Relaxed crystal structures

CuV5O12 (C2), relaxed in HSE06:
{"group": "C2", "cell": {"a": 9.976, "b": 8.915, "c": 5.832, "beta": 110.17}, "sites": [["Cu", "2a", 0, 0.0098, 0], ["V", "2b", 0, 0.8258, 0.5], ["V", "4c", 0.1987, 0.4975, 0.4861], ["V", "4c", 0.209, 0.3211, 0.0038], ["O", "4c", 0.1115, 0.8341, 0.8552], ["O", "4c", 0.1249, 0.9905, 0.4308], ["O", "4c", 0.1325, 0.4131, 0.1983], ["O", "4c", 0.1369, 0.6711, 0.4667], ["O", "4c", 0.1513, 0.3972, 0.7043], ["O", "4c", 0.1597, 0.1489, 0.9865]]}

TiV2O7 (Pa-3), relaxed in HSE06:
{"group": "Pa-3", "cell": {"a": 8.548}, "sites": [["Ti", "4a", 0, 0, 0], ["V", "8c", 0.3818, 0.3818, 0.3818], ["O", "4b", 0.5, 0.5, 0.5], ["O", "24d", 0.0641, 0.6951, 0.4045]]}

HfVO4 (C2/m), relaxed in HSE06:
{"group": "C2/m", "cell": {"a": 12.682, "b": 3.859, "c": 6.641, "beta": 107.14}, "sites": [["Hf", "4i", 0.1051, 0, 0.2091], ["V", "4i", 0.1955, 0, 0.7925], ["O", "4i", 0.061, 0, 0.8793], ["O", "4i", 0.1299, 0, 0.5371], ["O", "4i", 0.2652, 0, 0.1418], ["O", "4i", 0.3464, 0, 0.7681]]}

HfVO4 (P2/c), relaxed in HSE06:
{"group": "P2/c", "cell": {"a": 4.838, "b": 5.109, "c": 4.993, "beta": 96.88}, "sites": [["Hf", "2f", 0.5, 0.7389, 0.25], ["V", "2e", 0, 0.1977, 0.25], ["O", "4g", 0.2458, 0.9358, 0.5172], ["O", "4g", 0.2628, 0.4192, 0.4038]]}

Rb2VO3 (Cmcm), relaxed in HSE06:
{"group": "Cmcm", "cell": {"a": 10.397, "b": 7.285, "c": 5.434}, "sites": [["Rb", "8g", 0.1647, 0.1542, 0.25], ["V", "4c", 0, 0.5853, 0.25], ["O", "4c", 0, 0.818, 0.25], ["O", "8e", 0.3824, 0, 0]]}

Rb2VO3 (Cmce), relaxed in HSE06:
{"group": "Cmce", "cell": {"a": 5.912, "b": 12.155, "c": 13.211}, "sites": [["Rb", "8f", 0, 0.6302, 0.0842], ["Rb", "8f", 0, 0.9351, 0.1354], ["V", "8f", 0, 0.76, 0.3337], ["O", "8f", 0, 0.8968, 0.3652], ["O", "8f", 0, 0.664, 0.4287], ["O", "8e", 0.25, 0.7362, 0.25]]}

V3Si2O8 (Cmce), relaxed in HSE06:
{"group": "Cmce", "cell": {"a": 5.889, "b": 11.066, "c": 8.024}, "sites": [["V", "4a", 0, 0, 0], ["V", "8e", 0.25, 0.1299, 0.25], ["Si", "8f", 0, 0.126, 0.6114], ["O", "8f", 0, 0.0067, 0.7422], ["O", "8f", 0, 0.2491, 0.7241], ["O", "16g", 0.2263, 0.1206, 0.4961]]}

V3Si2O8 (P21/c), relaxed in HSE06:
{"group": "P2_1/c", "cell": {"a": 5.804, "b": 4.841, "c": 10.103, "beta": 88.13}, "sites": [["V", "2a", 0, 0, 0], ["V", "4e", 0.2605, 1.0011, 0.2659], ["Si", "4e", 0.2484, 0.4376, 0.0943], ["O", "4e", 0.2393, 0.7679, 0.1073], ["O", "4e", 0.2364, 0.1729, 0.4429], ["O", "4e", 0.0254, 0.2707, 0.1664], ["O", "4e", 0.4531, 0.2942, 0.1792]]}

Ge2V3O8 (Cmce), relaxed in HSE06:
{"group": "Cmce", "cell": {"a": 6.01, "b": 11.333, "c": 8.226}, "sites": [["V", "4a", 0, 0, 0], ["V", "8e", 0.25, 0.1288, 0.25], ["Ge", "8f", 0, 0.1273, 0.6105], ["O", "8f", 0, 0.0012, 0.7468], ["O", "8f", 0, 0.2542, 0.7326], ["O", "16g", 0.238, 0.1208, 0.4894]]}

ZrV2O7 (Pa-3), relaxed in HSE06:
{"group": "Pa-3", "cell": {"a": 8.89}, "sites": [["Zr", "4a", 0, 0, 0], ["V", "8c", 0.3862, 0.3862, 0.3862], ["O", "4b", 0.5, 0.5, 0.5], ["O", "24d", 0.0637, 0.7064, 0.4103]]}

V3Si2O8 (Pc), relaxed in r2SCAN+U:
{"group": "Pc", "cell": {"a": 6.258, "b": 8.033, "c": 5.877, "beta": 117.11}, "sites": [["V", "2a", 0, 0.0003, 0], ["V", "2a", 0.2698, 0.2537, 0.3781], ["V", "2a", 0.5235, 0.4975, 0.2574], ["Si", "2a", 0.012, 0.3614, 0.7508], ["Si", "2a", 0.5136, 0.135, 0.0011], ["O", "2a", 0.0246, 0.2456, 0.5284], ["O", "2a", 0.0277, 0.2455, 0.9855], ["O", "2a", 0.2492, 0.4912, 0.867], ["O", "2a", 0.275, 0.0038, 0.8875], ["O", "2a", 0.5043, 0.2501, 0.7708], ["O", "2a", 0.5088, 0.2478, 0.228], ["O", "2a", 0.7586, 0.022, 0.1228], ["O", "2a", 0.7694, 0.4737, 0.6337]]}
